Relaxed crystal structures

AgBi2O4 (P4/ncc), relaxed in r2SCAN:
{"group": "P4/ncc", "origin": 2, "cell": {"a": 8.996, "c": 5.842}, "sites": [["Bi", "8f", 0.9243, 0.0757, 0.25], ["Ag", "4c", 0.25, 0.25, 0.0754], ["O", "16g", 0.0431, 0.3648, 0.0906]]}
